Relaxed surfaces of GaZr3 (Pm-3m)

Miller indices refer to the conventional cell with roughly a = 4.4 Å. A slab's termination, or an adsorbate's site, needn't be the most stable one. Unless it was free, the lattice is the bulk crystal's, which may come from another functional.

A (111) slab (6 Ga and 18 Zr atoms), relaxed in r2SCAN:
24
Lattice="6.1424 0 0 3.0712 5.3195 0 0 0 27.5382" pbc="T T F"
Zr 1.578 0.911 7.549
Zr 4.564 0.911 7.549
Zr 3.071 3.497 7.549
Ga 6.142 3.546 7.548
Zr 6.142 1.749 10.016
Ga 3.071 1.773 9.973
Zr 4.586 4.445 10.016
Zr 7.699 4.445 10.016
Ga 0 0 12.508
Zr 4.613 2.663 12.533
Zr 7.672 2.663 12.533
Zr 6.142 5.312 12.533
Zr 1.53 0.883 15.005
Zr 4.613 0.883 15.005
Ga 6.142 3.546 15.03
Zr 3.071 3.553 15.005
Zr 6.142 1.797 17.523
Zr 4.628 4.421 17.523
Zr 7.657 4.421 17.523
Ga 3.071 1.773 17.565
Ga 0 0 19.99
Zr 3.071 0.049 19.989
Zr 1.578 2.635 19.989
Zr 4.564 2.635 19.989

A (111) slab with Zr8 beyond the crystal's formula (8 Ga and 32 Zr atoms), relaxed in r2SCAN:
40
Lattice="6.1424 0 0 0 10.639 0 0 0 25.0305" pbc="T T F"
Zr 0 7.05 7.016
Ga 3.071 1.766 7.519
Zr 1.467 4.375 7.525
Zr 4.675 4.375 7.525
Zr 0 1.831 7.582
Zr 3.071 7.176 7.564
Zr 1.577 9.739 7.561
Zr 4.565 9.739 7.561
Zr 1.515 0.878 10.022
Zr 4.627 0.878 10.022
Ga 0 3.542 9.984
Zr 3.071 3.587 9.994
Zr 1.531 6.216 9.977
Zr 4.612 6.216 9.977
Zr 0 8.848 9.993
Ga 3.071 8.883 9.999
Ga 0 0 12.515
Zr 3.071 0 12.515
Zr 1.545 2.674 12.509
Zr 4.598 2.674 12.509
Zr 0 5.319 12.515
Ga 3.071 5.319 12.515
Zr 1.545 7.965 12.522
Zr 4.598 7.965 12.522
Zr 0 1.791 15.037
Ga 3.071 1.756 15.032
Ga 0 7.097 15.046
Zr 3.071 7.052 15.037
Zr 1.515 9.761 15.009
Zr 4.627 9.761 15.009
Zr 1.531 4.423 15.054
Zr 4.612 4.423 15.054
Zr 0 8.808 17.448
Zr 1.577 0.9 17.47
Zr 4.565 0.9 17.47
Zr 3.071 3.463 17.467
Zr 1.467 6.264 17.505
Zr 4.675 6.264 17.505
Ga 3.071 8.873 17.512
Zr 0 3.589 18.015

A (111) slab with Zr8 beyond the crystal's formula (4 Ga and 20 Zr atoms), relaxed in r2SCAN:
24
Lattice="6.1424 0 0 3.0712 5.3195 0 0 0 27.5382" pbc="T T F"
Zr 6.142 3.546 6.996
Zr 1.607 0.928 7.586
Zr 4.535 0.928 7.586
Zr 3.071 3.463 7.586
Ga 3.071 1.773 10.034
Zr 6.142 1.793 9.966
Zr 4.624 4.423 9.966
Zr 7.661 4.423 9.966
Ga 0 0 12.477
Zr 4.622 2.669 12.547
Zr 7.662 2.669 12.547
Zr 6.142 5.301 12.547
Zr 1.52 0.878 14.991
Zr 4.622 0.878 14.991
Zr 3.071 3.564 14.991
Ga 6.142 3.546 15.061
Ga 3.071 1.773 17.504
Zr 6.142 1.753 17.572
Zr 4.589 4.443 17.572
Zr 7.695 4.443 17.572
Zr 3.071 0.083 19.952
Zr 1.607 2.618 19.952
Zr 4.535 2.618 19.952
Zr 0 0 20.542
